Relaxed structures from a DFT study of Ni at the Σ9 (221)[1-10] symmetric tilt grain boundary in fcc Rh

They can include metastable forms and reference structures, such as a clean host or a free molecule. Learned potentials proposed many of the starting structures, and made any amorphous part.

A periodic cell (NiRh151, net moment 1.8 μB), relaxed in r2SCAN with the first 24 atoms held:
152
Lattice="5.3749 8.0623 0 -5.3749 8.0623 0 0 0 24.6096" pbc="T T T"
Rh 0.672 2.05 0.546
Rh -2.016 10.112 0.546
Rh 0.672 10.112 0.546
Rh 3.359 10.112 0.546
Rh -0.672 4.211 1.101
Rh 2.016 4.21 1.101
Rh -0.672 12.273 1.101
Rh 2.016 12.273 1.101
Rh -2.016 6.545 1.684
Rh 0.672 6.545 1.684
Rh 3.359 6.545 1.684
Rh 0.672 14.607 1.684
Rh -0.672 2.514 22.925
Rh -3.359 10.576 22.925
Rh -0.672 10.576 22.925
Rh 2.016 10.576 22.925
Rh -4.703 8.241 23.508
Rh -2.016 8.241 23.508
Rh 0.672 8.241 23.508
Rh 3.359 8.241 23.508
Rh -3.359 6.081 24.064
Rh -0.672 6.081 24.064
Rh 2.016 6.081 24.064
Rh -0.672 14.143 24.064
Rh -3.36 8.729 2.367
Rh -0.673 8.729 2.366
Rh 2.014 8.729 2.367
Rh 4.702 8.729 2.366
Rh 0.671 2.919 3.013
Rh -2.016 10.982 3.015
Rh 0.671 10.981 3.013
Rh 3.358 10.981 3.013
Rh -3.361 5.164 3.614
Rh -0.671 5.164 3.614
Rh 2.015 5.168 3.61
Rh -0.672 13.23 3.61
Rh -4.703 7.391 4.25
Rh 0.669 7.392 4.249
Rh 3.357 7.39 4.248
Rh -2.017 7.391 4.252
Rh -0.672 1.568 4.906
Rh -3.358 9.633 4.908
Rh -0.675 9.633 4.908
Rh 2.013 9.631 4.906
Rh -2.015 3.829 5.521
Rh 0.674 3.826 5.521
Rh -2.015 11.891 5.52
Rh 0.671 11.889 5.521
Rh 2.014 6.049 6.155
Rh -3.358 6.05 6.156
Rh -0.674 6.051 6.156
Rh -0.672 14.111 6.155
Rh -4.7 8.271 6.789
Rh -2.018 8.278 6.806
Rh 0.665 8.271 6.789
Rh 3.357 8.269 6.789
Rh -0.67 2.465 7.403
Rh -3.354 10.527 7.413
Rh -0.677 10.527 7.413
Rh 2.014 10.528 7.404
Rh -2.015 4.707 8.059
Rh 0.67 4.708 8.058
Rh -2.015 12.765 8.058
Rh 0.674 12.77 8.059
Rh -3.351 6.944 8.699
Rh -0.682 6.943 8.699
Rh 2.011 6.927 8.699
Rh -0.67 14.989 8.7
Rh 0.689 1.111 9.29
Ni -2.016 9.185 9.268
Rh 0.655 9.174 9.29
Rh 3.359 9.175 9.293
Rh 2.022 3.349 9.932
Rh -0.67 3.364 9.935
Rh -0.679 11.411 9.932
Rh 2.013 11.427 9.935
Rh -2.017 5.549 10.617
Rh 0.676 5.542 10.621
Rh 3.358 5.544 10.622
Rh 0.665 13.604 10.62
Rh -3.337 7.893 11.173
Rh -0.695 7.893 11.173
Rh 2.013 7.886 11.201
Rh 4.705 7.886 11.201
Rh -2.017 10.037 11.712
Rh 0.672 1.978 11.753
Rh 0.668 10.04 11.753
Rh 3.357 10.046 11.756
Rh -3.366 6.028 12.841
Rh -0.671 6.028 12.841
Rh 2.014 6.017 12.848
Rh -0.677 14.079 12.848
Rh -2.017 3.873 13.387
Rh 0.671 3.858 13.395
Rh -2.017 11.907 13.391
Rh 0.669 11.92 13.395
Rh -0.675 1.523 13.981
Rh -3.359 9.585 13.978
Rh -0.681 9.585 13.978
Rh 2.011 9.585 13.98
Rh -4.706 7.4 14.666
Rh -2.017 7.4 14.662
Rh 0.672 7.4 14.665
Rh 3.358 7.4 14.664
Rh -3.361 5.149 15.309
Rh -0.672 5.149 15.309
Rh 2.016 5.146 15.311
Rh -0.674 13.208 15.311
Rh 0.67 2.901 15.909
Rh -2.017 10.961 15.907
Rh 0.671 10.963 15.909
Rh 3.358 10.965 15.906
Rh -3.361 8.739 16.544
Rh -0.672 8.739 16.544
Rh 2.015 8.739 16.544
Rh 4.702 8.739 16.544
Rh -2.016 6.499 17.203
Rh 0.672 6.498 17.204
Rh 3.359 6.497 17.204
Rh 0.671 14.56 17.204
Rh -0.674 4.237 17.817
Rh 2.013 4.236 17.818
Rh -0.675 12.299 17.818
Rh 2.013 12.3 17.817
Rh 0.67 2.019 18.453
Rh -2.017 10.081 18.452
Rh 0.67 10.081 18.453
Rh 3.358 10.082 18.452
Rh -3.36 7.862 19.086
Rh -0.672 7.862 19.087
Rh 2.016 7.862 19.087
Rh 4.703 7.862 19.087
Rh -2.018 5.601 19.7
Rh 0.67 5.601 19.701
Rh 3.357 5.6 19.701
Rh 0.669 13.663 19.701
Rh -0.674 3.361 20.362
Rh 2.013 3.361 20.362
Rh -0.674 11.423 20.362
Rh 2.013 11.424 20.362
Rh 0.67 1.136 20.995
Rh -2.017 9.199 20.995
Rh 0.671 9.199 20.995
Rh 3.358 9.199 20.995
Rh -3.361 6.951 21.594
Rh -0.673 6.951 21.594
Rh 2.014 6.951 21.594
Rh -0.673 15.013 21.594
Rh -2.017 4.701 22.242
Rh 0.67 4.7 22.243
Rh -2.017 12.763 22.243
Rh 0.67 12.763 22.243

A periodic cell (NiRh151, net moment 1.3 μB), relaxed in r2SCAN with the first 24 atoms held:
152
Lattice="5.3749 8.0623 0 -5.3749 8.0623 0 0 0 24.6096" pbc="T T T"
Rh 0.672 2.05 0.546
Rh -2.016 10.112 0.546
Rh 0.672 10.112 0.546
Rh 3.359 10.112 0.546
Rh -0.672 4.211 1.101
Rh 2.016 4.21 1.101
Rh -0.672 12.273 1.101
Rh 2.016 12.273 1.101
Rh -2.016 6.545 1.684
Rh 0.672 6.545 1.684
Rh 3.359 6.545 1.684
Rh 0.672 14.607 1.684
Rh -0.672 2.514 22.925
Rh -3.359 10.576 22.925
Rh -0.672 10.576 22.925
Rh 2.016 10.576 22.925
Rh -4.703 8.241 23.508
Rh -2.016 8.241 23.508
Rh 0.672 8.241 23.508
Rh 3.359 8.241 23.508
Rh -3.359 6.081 24.064
Rh -0.672 6.081 24.064
Rh 2.016 6.081 24.064
Rh -0.672 14.143 24.064
Rh -3.36 8.729 2.367
Rh -0.673 8.728 2.367
Rh 2.015 8.729 2.367
Rh 4.702 8.728 2.367
Rh 0.671 2.918 3.013
Rh -2.016 10.981 3.014
Rh 0.671 10.981 3.014
Rh 3.359 10.98 3.014
Rh -3.36 5.164 3.61
Rh -0.672 5.164 3.611
Rh 2.015 5.164 3.61
Rh -0.672 13.226 3.616
Rh -4.704 7.386 4.248
Rh -2.017 7.386 4.249
Rh 0.671 7.387 4.249
Rh 3.357 7.386 4.248
Rh -0.673 1.565 4.906
Rh -3.36 9.628 4.905
Rh -0.673 9.626 4.907
Rh 2.014 9.628 4.905
Rh -2.015 3.824 5.521
Rh 0.672 3.824 5.521
Rh -2.018 11.882 5.526
Rh 0.675 11.882 5.526
Rh -3.361 6.044 6.156
Rh -0.672 6.044 6.156
Rh 2.016 6.044 6.156
Rh -0.672 14.101 6.156
Rh -4.706 8.264 6.788
Rh -2.018 8.266 6.789
Rh 0.671 8.265 6.789
Rh 3.36 8.264 6.788
Rh -0.672 2.46 7.405
Rh -3.361 10.523 7.406
Rh -0.672 10.523 7.41
Rh 2.018 10.524 7.406
Rh -2.014 4.7 8.064
Rh 0.671 4.7 8.064
Rh -2.017 12.761 8.067
Rh 0.674 12.762 8.068
Rh -3.362 6.927 8.698
Rh -0.672 6.925 8.699
Rh 2.017 6.927 8.698
Rh -0.672 14.988 8.697
Rh 0.662 1.107 9.296
Rh -2.019 9.172 9.298
Rh 0.676 9.172 9.298
Rh 3.369 9.17 9.296
Rh -0.672 3.354 9.948
Rh -0.672 11.424 9.947
Rh 2.016 3.361 9.955
Rh 2.015 11.423 9.955
Rh -2.02 5.543 10.625
Rh 0.673 5.543 10.625
Rh 3.361 5.562 10.625
Rh 0.668 13.624 10.625
Ni 4.703 7.855 11.13
Rh -3.378 7.881 11.197
Rh -0.672 7.885 11.204
Rh 2.035 7.881 11.198
Rh 0.633 1.931 11.764
Rh -2.022 10.036 11.761
Rh 0.675 10.036 11.761
Rh 3.395 9.994 11.764
Rh -3.361 6.024 12.849
Rh -0.675 6.019 12.847
Rh 2.011 6.023 12.849
Rh -0.675 14.125 12.819
Rh -2.019 3.856 13.384
Rh 0.671 3.855 13.384
Rh -2.016 11.934 13.386
Rh 0.668 11.934 13.386
Rh -0.676 1.538 14.008
Rh -3.365 9.594 13.984
Rh -0.676 9.593 13.983
Rh 2.013 9.594 13.984
Rh -4.705 7.408 14.661
Rh -2.016 7.404 14.664
Rh 0.669 7.404 14.665
Rh 3.358 7.408 14.661
Rh -0.673 5.145 15.3
Rh -3.363 5.152 15.311
Rh 2.017 5.152 15.311
Rh -0.673 13.22 15.3
Rh 0.673 2.908 15.913
Rh -2.016 10.97 15.908
Rh 0.669 10.971 15.908
Rh 3.355 10.971 15.913
Rh -3.358 8.744 16.544
Rh -0.673 8.744 16.544
Rh 2.012 8.744 16.544
Rh 4.702 8.743 16.547
Rh -2.015 6.5 17.201
Rh 0.67 6.499 17.202
Rh 3.358 6.503 17.202
Rh 0.671 14.565 17.202
Rh -0.675 4.241 17.819
Rh 2.013 4.242 17.819
Rh -0.675 12.305 17.814
Rh 2.012 12.304 17.819
Rh 0.671 2.022 18.454
Rh -2.017 10.085 18.453
Rh 0.67 10.085 18.453
Rh 3.357 10.084 18.454
Rh -3.359 7.865 19.087
Rh -0.672 7.864 19.086
Rh 2.015 7.865 19.087
Rh 4.703 7.864 19.087
Rh -2.018 5.604 19.701
Rh 0.67 5.604 19.701
Rh 3.358 5.605 19.701
Rh 0.669 13.667 19.701
Rh -0.674 3.364 20.363
Rh 2.014 3.364 20.362
Rh -0.674 11.427 20.36
Rh 2.013 11.426 20.362
Rh 0.671 1.138 20.995
Rh -2.017 9.201 20.994
Rh 0.67 9.201 20.995
Rh 3.357 9.2 20.995
Rh -3.361 6.953 21.594
Rh -0.673 6.953 21.594
Rh 2.014 6.953 21.594
Rh -0.673 15.015 21.595
Rh -2.017 4.702 22.243
Rh 0.67 4.702 22.243
Rh -2.017 12.764 22.243
Rh 0.67 12.764 22.243

A periodic cell (NiRh151, net moment 1.3 μB), relaxed in r2SCAN with the first 24 atoms held:
152
Lattice="5.3749 8.0623 0 -5.3749 8.0623 0 0 0 24.6096" pbc="T T T"
Rh 0.672 2.05 0.546
Rh -2.016 10.112 0.546
Rh 0.672 10.112 0.546
Rh 3.359 10.112 0.546
Rh -0.672 4.211 1.101
Rh 2.016 4.21 1.101
Rh -0.672 12.273 1.101
Rh 2.016 12.273 1.101
Rh -2.016 6.545 1.684
Rh 0.672 6.545 1.684
Rh 3.359 6.545 1.684
Rh 0.672 14.607 1.684
Rh -0.672 2.514 22.925
Rh -3.359 10.576 22.925
Rh -0.672 10.576 22.925
Rh 2.016 10.576 22.925
Rh -4.703 8.241 23.508
Rh -2.016 8.241 23.508
Rh 0.672 8.241 23.508
Rh 3.359 8.241 23.508
Rh -3.359 6.081 24.064
Rh -0.672 6.081 24.064
Rh 2.016 6.081 24.064
Rh -0.672 14.143 24.064
Rh -3.36 8.732 2.371
Rh -0.673 8.732 2.371
Rh 2.014 8.732 2.368
Rh 4.702 8.732 2.368
Rh 0.671 2.923 3.015
Rh -2.016 10.986 3.016
Rh 0.671 10.986 3.015
Rh 3.359 10.986 3.016
Rh -3.359 5.172 3.615
Rh -0.673 5.173 3.615
Rh 2.015 5.171 3.613
Rh -0.673 13.233 3.613
Rh 3.358 7.396 4.249
Rh -4.705 7.394 4.252
Rh -2.017 7.398 4.259
Rh 0.67 7.395 4.252
Rh -0.673 1.574 4.908
Rh -3.36 9.638 4.912
Rh -0.673 9.638 4.911
Rh 2.014 9.637 4.908
Rh -2.015 3.834 5.525
Rh 0.672 3.834 5.524
Rh -2.015 11.896 5.527
Rh 0.672 11.897 5.525
Rh -3.362 6.055 6.164
Rh -0.67 6.054 6.164
Rh 2.015 6.056 6.157
Rh -0.673 14.119 6.157
Rh -4.704 8.278 6.794
Rh -2.017 8.28 6.803
Rh 0.669 8.278 6.793
Rh 3.358 8.277 6.79
Rh -0.671 2.474 7.409
Rh -3.358 10.54 7.416
Rh -0.673 10.54 7.416
Rh 2.014 10.536 7.409
Rh -2.015 4.72 8.065
Rh 0.675 4.715 8.069
Rh -2.015 12.779 8.069
Rh 0.669 12.778 8.069
Rh -3.358 6.945 8.713
Rh -0.674 6.945 8.713
Rh 2.014 6.942 8.702
Rh -0.672 15.005 8.702
Rh 0.678 1.126 9.304
Rh -2.016 9.193 9.321
Rh 0.665 9.188 9.304
Rh 3.359 9.186 9.298
Rh -0.67 3.381 9.942
Rh 2.013 11.443 9.942
Rh 2.022 3.375 9.967
Rh -0.679 11.438 9.967
Rh -2.017 5.571 10.624
Rh 0.669 5.573 10.622
Rh 3.358 5.564 10.624
Rh 0.672 13.636 10.622
Rh -3.352 7.926 11.239
Rh -0.68 7.925 11.238
Rh 2.013 7.903 11.219
Rh 4.704 7.903 11.22
Ni -2.017 10.065 11.736
Rh 0.676 2.002 11.753
Rh 0.662 10.065 11.753
Rh 3.357 10.064 11.756
Rh -3.362 6.01 12.848
Rh -0.675 6.009 12.848
Rh 2.013 6.009 12.847
Rh -0.676 14.072 12.847
Rh -2.017 11.885 13.348
Rh -2.017 3.854 13.409
Rh 0.669 3.853 13.405
Rh 0.671 11.915 13.405
Rh -3.343 9.562 13.934
Rh -0.697 9.561 13.933
Rh -0.673 1.506 13.976
Rh 2.008 9.568 13.976
Rh -4.707 7.389 14.662
Rh -2.017 7.39 14.662
Rh 0.672 7.389 14.662
Rh 3.357 7.388 14.666
Rh -3.361 5.137 15.313
Rh -0.672 5.138 15.313
Rh 2.019 5.132 15.303
Rh -0.677 13.195 15.303
Rh 0.673 2.884 15.902
Rh -2.017 10.945 15.878
Rh 0.667 10.946 15.901
Rh 3.357 10.95 15.909
Rh -3.361 8.73 16.536
Rh -0.672 8.73 16.536
Rh 2.014 8.729 16.543
Rh 4.703 8.729 16.543
Rh -2.016 6.491 17.202
Rh 0.674 6.487 17.2
Rh 3.358 6.487 17.201
Rh 0.669 14.55 17.2
Rh -0.673 4.227 17.814
Rh 2.015 4.226 17.81
Rh -0.677 12.288 17.81
Rh 2.011 12.289 17.814
Rh 0.672 2.011 18.45
Rh -2.017 10.075 18.444
Rh 0.669 10.073 18.45
Rh 3.358 10.073 18.452
Rh -3.36 7.856 19.081
Rh -0.672 7.856 19.081
Rh 2.015 7.855 19.086
Rh 4.702 7.855 19.086
Rh -2.018 5.593 19.696
Rh 0.671 5.594 19.697
Rh 3.357 5.594 19.698
Rh 0.668 13.656 19.697
Rh -0.674 3.356 20.361
Rh 2.014 3.355 20.359
Rh -0.675 11.418 20.359
Rh 2.013 11.418 20.361
Rh 0.671 1.132 20.994
Rh -2.017 9.195 20.992
Rh 0.67 9.194 20.994
Rh 3.358 9.194 20.995
Rh -3.361 6.947 21.59
Rh -0.674 6.947 21.59
Rh 2.014 6.947 21.593
Rh -0.673 15.009 21.593
Rh -2.017 4.699 22.24
Rh 0.671 4.699 22.241
Rh -2.017 12.76 22.241
Rh 0.67 12.761 22.241

A periodic cell (NiRh151, net moment 1.4 μB), relaxed in r2SCAN with the first 24 atoms held:
152
Lattice="5.3749 8.0623 0 -5.3749 8.0623 0 0 0 24.6096" pbc="T T T"
Rh 0.672 2.05 0.546
Rh -2.016 10.112 0.546
Rh 0.672 10.112 0.546
Rh 3.359 10.112 0.546
Rh -0.672 4.211 1.101
Rh 2.016 4.21 1.101
Rh -0.672 12.273 1.101
Rh 2.016 12.273 1.101
Rh -2.016 6.545 1.684
Rh 0.672 6.545 1.684
Rh 3.359 6.545 1.684
Rh 0.672 14.607 1.684
Rh -0.672 2.514 22.925
Rh -3.359 10.576 22.925
Rh -0.672 10.576 22.925
Rh 2.016 10.576 22.925
Rh -4.703 8.241 23.508
Rh -2.016 8.241 23.508
Rh 0.672 8.241 23.508
Rh 3.359 8.241 23.508
Rh -3.359 6.081 24.064
Rh -0.672 6.081 24.064
Rh 2.016 6.081 24.064
Rh -0.672 14.143 24.064
Rh -3.361 8.728 2.367
Rh -0.673 8.731 2.375
Rh 2.015 8.728 2.367
Rh 4.702 8.729 2.365
Rh 0.671 2.92 3.013
Rh -2.017 10.982 3.013
Rh 0.672 10.982 3.013
Rh 3.358 10.982 3.013
Rh -3.361 5.166 3.61
Rh -0.672 5.166 3.609
Rh 2.016 5.166 3.61
Rh -0.672 13.227 3.613
Rh -4.706 7.389 4.249
Rh 3.359 7.389 4.249
Rh -2.021 7.385 4.252
Rh 0.674 7.385 4.252
Rh -0.673 1.568 4.904
Rh -3.36 9.631 4.905
Rh -0.673 9.627 4.902
Rh 2.014 9.631 4.905
Rh -2.016 3.828 5.521
Rh 0.673 3.828 5.521
Rh -2.013 11.889 5.524
Rh 0.671 11.888 5.524
Rh -3.364 6.045 6.16
Rh 2.02 6.045 6.159
Rh -0.672 6.051 6.154
Rh -0.673 14.107 6.157
Rh -4.705 8.268 6.789
Rh -2.017 8.269 6.79
Rh 0.671 8.27 6.79
Rh 3.358 8.268 6.789
Rh -0.672 2.465 7.402
Rh -3.358 10.531 7.404
Rh -0.672 10.529 7.407
Rh 2.014 10.531 7.404
Rh -2.016 4.712 8.058
Rh 0.673 4.712 8.058
Rh -2.007 12.758 8.079
Rh 0.664 12.758 8.079
Rh -3.359 6.931 8.703
Rh -0.673 6.933 8.701
Rh 2.014 6.932 8.703
Rh -0.672 14.984 8.703
Rh 0.674 1.112 9.294
Rh -2.007 9.198 9.29
Rh 0.663 9.198 9.29
Rh 3.357 9.174 9.294
Rh -0.672 3.37 9.938
Rh 2.009 3.368 9.933
Ni -0.672 11.426 9.924
Rh 2.021 11.431 9.932
Rh 3.371 5.532 10.623
Rh -2.02 5.552 10.622
Rh 0.674 5.553 10.622
Rh 0.658 13.593 10.622
Rh -3.356 7.894 11.206
Rh -0.672 7.906 11.204
Rh 2.012 7.894 11.207
Rh 4.703 7.89 11.206
Rh -2.007 10.073 11.733
Rh 0.659 10.075 11.733
Rh 0.672 1.989 11.755
Rh 3.355 10.052 11.755
Rh -3.363 6.019 12.848
Rh -0.675 6.022 12.845
Rh 2.013 6.019 12.848
Rh -0.675 14.081 12.847
Rh -2.017 3.863 13.395
Rh 0.671 3.862 13.395
Rh -2.017 11.924 13.399
Rh 0.67 11.925 13.399
Rh -0.676 1.522 13.983
Rh -3.355 9.584 13.971
Rh -0.676 9.581 13.966
Rh 2.004 9.584 13.97
Rh -4.705 7.4 14.665
Rh -2.017 7.4 14.665
Rh 0.67 7.4 14.665
Rh 3.358 7.4 14.666
Rh -3.36 5.149 15.314
Rh -0.673 5.148 15.311
Rh 2.014 5.149 15.315
Rh -0.673 13.212 15.313
Rh 0.672 2.899 15.906
Rh -2.017 10.963 15.908
Rh 0.669 10.963 15.908
Rh 3.356 10.961 15.906
Rh -3.36 8.74 16.543
Rh -0.673 8.74 16.543
Rh 2.014 8.74 16.543
Rh 4.702 8.739 16.544
Rh -2.016 6.499 17.205
Rh 0.671 6.499 17.205
Rh 3.358 6.499 17.206
Rh 0.671 14.561 17.206
Rh -0.675 4.236 17.816
Rh 2.013 4.237 17.818
Rh -0.675 12.299 17.818
Rh 2.013 12.299 17.818
Rh 0.671 2.019 18.452
Rh -2.017 10.081 18.453
Rh 0.67 10.081 18.453
Rh 3.358 10.081 18.452
Rh -3.359 7.862 19.087
Rh -0.672 7.862 19.086
Rh 2.015 7.862 19.087
Rh 4.703 7.862 19.087
Rh -2.018 5.6 19.7
Rh 0.67 5.6 19.7
Rh 3.357 5.601 19.701
Rh 0.67 13.663 19.701
Rh -0.674 3.361 20.362
Rh 2.013 3.361 20.362
Rh -0.674 11.424 20.362
Rh 2.013 11.423 20.362
Rh 0.671 1.137 20.995
Rh -2.017 9.199 20.996
Rh 0.67 9.199 20.996
Rh 3.358 9.199 20.995
Rh -3.361 6.951 21.594
Rh -0.673 6.951 21.594
Rh 2.014 6.951 21.594
Rh -0.673 15.013 21.595
Rh -2.017 4.7 22.242
Rh 0.67 4.7 22.243
Rh -2.017 12.763 22.243
Rh 0.67 12.763 22.243

A periodic cell (NiRh151, net moment 2.4 μB), relaxed in r2SCAN with the first 24 atoms held:
152
Lattice="5.3749 8.0623 0 -5.3749 8.0623 0 0 0 24.6096" pbc="T T T"
Rh 0.672 2.05 0.546
Rh -2.016 10.112 0.546
Rh 0.672 10.112 0.546
Rh 3.359 10.112 0.546
Rh -0.672 4.211 1.101
Rh 2.016 4.21 1.101
Rh -0.672 12.273 1.101
Rh 2.016 12.273 1.101
Rh -2.016 6.545 1.684
Rh 0.672 6.545 1.684
Rh 3.359 6.545 1.684
Rh 0.672 14.607 1.684
Rh -0.672 2.514 22.925
Rh -3.359 10.576 22.925
Rh -0.672 10.576 22.925
Rh 2.016 10.576 22.925
Rh -4.703 8.241 23.508
Rh -2.016 8.241 23.508
Rh 0.672 8.241 23.508
Rh 3.359 8.241 23.508
Rh -3.359 6.081 24.064
Rh -0.672 6.081 24.064
Rh 2.016 6.081 24.064
Rh -0.672 14.143 24.064
Rh -3.361 8.729 2.364
Rh -0.673 8.729 2.365
Rh 2.015 8.729 2.364
Rh 4.702 8.729 2.366
Rh 0.671 2.921 3.012
Rh -2.02 10.979 3.016
Rh 0.675 10.979 3.016
Rh 3.359 10.983 3.012
Rh -3.361 5.169 3.611
Rh -0.672 5.167 3.61
Rh 2.016 5.168 3.611
Rh -0.672 13.23 3.612
Rh -4.705 7.392 4.249
Rh -2.017 7.391 4.248
Rh 0.671 7.391 4.248
Rh 3.359 7.392 4.249
Rh -0.673 1.567 4.904
Rh -3.361 9.631 4.904
Rh -0.673 9.634 4.905
Rh 2.015 9.631 4.904
Rh -2.016 3.828 5.521
Rh 0.673 3.828 5.521
Rh -2.013 11.895 5.522
Rh 0.67 11.895 5.521
Rh -0.672 6.049 6.154
Rh -3.365 6.053 6.156
Rh 2.02 6.052 6.156
Rh -0.672 14.123 6.171
Rh -4.708 8.27 6.796
Rh -2.018 8.271 6.786
Rh 0.672 8.271 6.786
Rh 3.361 8.27 6.796
Rh -0.672 2.461 7.403
Rh -3.357 10.531 7.402
Rh -0.672 10.533 7.403
Rh 2.014 10.531 7.402
Rh -2.018 4.706 8.059
Rh 0.675 4.706 8.059
Rh -2.007 12.787 8.061
Rh 0.663 12.787 8.061
Rh -3.368 6.93 8.695
Rh -0.672 6.931 8.695
Rh 2.023 6.93 8.695
Ni -0.672 14.993 8.694
Rh 0.666 1.098 9.285
Rh -2.017 9.18 9.289
Rh 0.674 9.179 9.289
Rh 3.366 9.161 9.285
Rh -0.672 3.365 9.937
Rh 2.015 3.366 9.936
Rh -0.672 11.436 9.936
Rh 2.016 11.428 9.937
Rh -2.018 5.548 10.619
Rh 0.672 5.547 10.62
Rh 3.368 5.564 10.601
Rh 0.661 13.627 10.6
Rh -3.362 7.888 11.197
Rh -0.672 7.889 11.2
Rh 2.018 7.888 11.197
Rh 4.703 7.874 11.166
Rh 0.665 1.98 11.752
Rh -2.018 10.048 11.754
Rh 0.671 10.048 11.753
Rh 3.362 10.042 11.752
Rh -3.365 6.014 12.842
Rh -0.675 6.015 12.845
Rh 2.015 6.014 12.843
Rh -0.675 14.078 12.835
Rh -2.018 3.857 13.397
Rh 0.671 3.857 13.397
Rh -2.017 11.918 13.4
Rh 0.67 11.917 13.401
Rh -0.676 1.52 13.984
Rh -3.364 9.579 13.98
Rh -0.676 9.578 13.98
Rh 2.012 9.579 13.98
Rh -4.705 7.396 14.663
Rh -2.019 7.394 14.663
Rh 0.672 7.394 14.664
Rh 3.358 7.396 14.663
Rh -3.362 5.145 15.312
Rh -0.673 5.144 15.311
Rh 2.015 5.145 15.312
Rh -0.673 13.209 15.31
Rh 0.67 2.897 15.91
Rh -2.017 10.96 15.91
Rh 0.67 10.959 15.91
Rh 3.357 10.96 15.91
Rh -3.359 8.735 16.544
Rh -0.673 8.735 16.543
Rh 2.014 8.735 16.544
Rh 4.702 8.735 16.545
Rh -2.016 6.495 17.205
Rh 0.671 6.495 17.205
Rh 3.358 6.496 17.205
Rh 0.671 14.559 17.205
Rh -0.675 4.234 17.819
Rh 2.013 4.235 17.818
Rh -0.675 12.298 17.817
Rh 2.013 12.297 17.819
Rh 0.67 2.016 18.453
Rh -2.017 10.079 18.453
Rh 0.67 10.079 18.453
Rh 3.358 10.079 18.453
Rh -3.359 7.86 19.088
Rh -0.672 7.86 19.087
Rh 2.015 7.86 19.088
Rh 4.703 7.86 19.088
Rh -2.018 5.599 19.701
Rh 0.669 5.599 19.701
Rh 3.357 5.599 19.701
Rh 0.669 13.662 19.701
Rh -0.674 3.36 20.363
Rh 2.013 3.36 20.362
Rh -0.674 11.422 20.361
Rh 2.013 11.422 20.362
Rh 0.671 1.135 20.996
Rh -2.017 9.198 20.996
Rh 0.67 9.198 20.996
Rh 3.358 9.198 20.996
Rh -3.361 6.95 21.594
Rh 2.014 6.95 21.594
Rh -0.673 6.95 21.595
Rh -0.673 15.013 21.595
Rh -2.017 4.7 22.243
Rh 0.671 4.7 22.243
Rh -2.017 12.762 22.243
Rh 0.67 12.762 22.243
